Relaxed crystal structures

Zr4GeSi7 (P-1), relaxed in r2SCAN:
{"group": "P-1", "cell": {"a": 7.36, "b": 8.523, "c": 8.265, "alpha": 90.11, "beta": 63.57, "gamma": 64.42}, "sites": [["Zr", "2i", 0.0072, 0.2863, 0.4456], ["Zr", "2i", 0.2442, 0.713, 0.0523], ["Zr", "2i", 0.2602, 0.2861, 0.9473], ["Zr", "2i", 0.4894, 0.7131, 0.5541], ["Ge", "2i", 0.0681, 0.3911, 0.7227], ["Si", "2i", 0.0615, 1.0004, 0.6254], ["Si", "2i", 0.1834, 0.608, 0.7782], ["Si", "2i", 0.1878, -0.0004, 0.8748], ["Si", "2i", 0.3122, 1.0003, 0.1252], ["Si", "2i", 0.3185, 0.3919, 0.224], ["Si", "2i", 0.4371, 0.6005, 0.2752], ["Si", "2i", 0.4372, -0.0002, 0.3746]]}

Ti4SnSi7 (P-1), relaxed in r2SCAN:
{"group": "P-1", "cell": {"a": 7.282, "b": 8.036, "c": 8.03, "alpha": 89.64, "beta": 63.1, "gamma": 63.06}, "sites": [["Ti", "2i", 0, 0.2859, 0.4398], ["Ti", "2i", 0.2574, 0.7115, 0.0464], ["Ti", "2i", 0.2679, 0.2855, 0.9526], ["Ti", "2i", 0.4755, 0.7157, 0.56], ["Sn", "2i", 0.0823, 0.369, 0.7169], ["Si", "2i", 0.0581, 1.0021, 0.6258], ["Si", "2i", 0.1696, 0.6325, 0.7903], ["Si", "2i", 0.1854, 0.0017, 0.877], ["Si", "2i", 0.3128, 0.9991, 0.124], ["Si", "2i", 0.3345, 0.3683, 0.2248], ["Si", "2i", 0.4347, 0.6047, 0.2767], ["Si", "2i", 0.4357, -0.0007, 0.3725]]}

Hf4GeSi7 (P-1), relaxed in r2SCAN:
{"group": "P-1", "cell": {"a": 7.304, "b": 8.403, "c": 8.199, "alpha": 90.11, "beta": 63.54, "gamma": 64.25}, "sites": [["Hf", "2i", 0.0073, 0.2857, 0.4453], ["Hf", "2i", 0.2445, 0.7132, 0.0521], ["Hf", "2i", 0.2608, 0.2856, 0.9474], ["Hf", "2i", 0.4888, 0.7135, 0.5543], ["Ge", "2i", 0.0702, 0.3876, 0.7219], ["Si", "2i", 0.0614, 1.0006, 0.6251], ["Si", "2i", 0.1813, 0.6109, 0.7792], ["Si", "2i", 0.1877, -0.0005, 0.8752], ["Si", "2i", 0.3123, 1.0004, 0.1248], ["Si", "2i", 0.3201, 0.389, 0.2237], ["Si", "2i", 0.4352, 0.6036, 0.2759], ["Si", "2i", 0.4371, -0.0004, 0.375]]}

Zr4SnSi7 (P-1), relaxed in r2SCAN:
{"group": "P-1", "cell": {"a": 7.498, "b": 8.603, "c": 8.379, "alpha": 89.99, "beta": 63.45, "gamma": 64.17}, "sites": [["Zr", "2i", 0.0036, 0.2826, 0.439], ["Zr", "2i", 0.2537, 0.7155, 0.0478], ["Zr", "2i", 0.2684, 0.2828, 0.9518], ["Zr", "2i", 0.4746, 0.7196, 0.5606], ["Sn", "2i", 0.0777, 0.3765, 0.7187], ["Si", "2i", 0.0583, 1.0032, 0.6256], ["Si", "2i", 0.1803, 0.6157, 0.7853], ["Si", "2i", 0.1851, 0.0021, 0.8773], ["Si", "2i", 0.3123, 1.0001, 0.1244], ["Si", "2i", 0.3242, 0.3847, 0.2284], ["Si", "2i", 0.4396, 0.5966, 0.2748], ["Si", "2i", 0.4365, -0.0003, 0.3724]]}
